Relaxed surfaces of Pd5P8S2 (P21/c)

Miller indices refer to the conventional cell with roughly a = 15.8 Å, b = 5.8 Å, c = 5.8 Å, beta = 102.1°. A slab's termination, or an adsorbate's site, needn't be the most stable one. Unless it was free, the lattice is the bulk crystal's, which may come from another functional.

A (100) slab (16 P, 10 Pd and 4 S atoms), relaxed in r2SCAN+rVV10:
30
Lattice="5.7993 0 0 0 5.8172 0 0 0 27.0071" pbc="T T F"
S 5.125 2.372 7.128
S 3.574 5.281 7.128
Pd 2.884 1.704 7.642
Pd 0.015 4.613 7.642
P 0.702 0.991 7.996
P 2.198 3.9 7.996
P 0.727 1.317 10.186
P 2.173 4.225 10.186
Pd 2.896 0.579 10.574
Pd 0.004 3.488 10.574
P 3.631 2.749 10.947
P 5.068 5.658 10.947
P 5.071 0.214 13.123
P 3.628 3.122 13.123
Pd 0 2.385 13.504
Pd 2.9 5.294 13.504
P 2.171 1.648 13.884
P 0.728 4.557 13.884
P 2.168 2.021 16.06
P 0.731 4.93 16.06
Pd 5.795 1.283 16.433
Pd 2.904 4.191 16.433
P 3.626 0.545 16.821
P 5.073 3.454 16.821
P 3.601 0.871 19.011
P 5.098 3.779 19.011
Pd 5.784 0.158 19.365
Pd 2.915 3.066 19.365
S 0.675 2.399 19.879
S 2.225 5.307 19.879
